Relaxed crystal structures

SmPtGa (Pnma), relaxed in r2SCAN:
{"group": "Pnma", "cell": {"a": 7.074, "b": 4.456, "c": 7.671}, "sites": [["Sm", "4c", 0.0164, 0.25, 0.1981], ["Pt", "4c", 0.2827, 0.25, 0.9035], ["Ga", "4c", 0.1707, 0.25, 0.5766]]}

SmAuGa (Pnma), relaxed in r2SCAN:
{"group": "Pnma", "cell": {"a": 7.304, "b": 4.519, "c": 7.782}, "sites": [["Sm", "4c", 0.002, 0.25, 0.2143], ["Au", "4c", 0.288, 0.25, 0.9159], ["Ga", "4c", 0.1948, 0.25, 0.5849]]}

SmPdGe (Pnma), relaxed in r2SCAN:
{"group": "Pnma", "cell": {"a": 7.205, "b": 4.426, "c": 7.631}, "sites": [["Sm", "4c", 0.0034, 0.25, 0.2085], ["Pd", "4c", 0.3034, 0.25, 0.9183], ["Ge", "4c", 0.2001, 0.25, 0.5895]]}
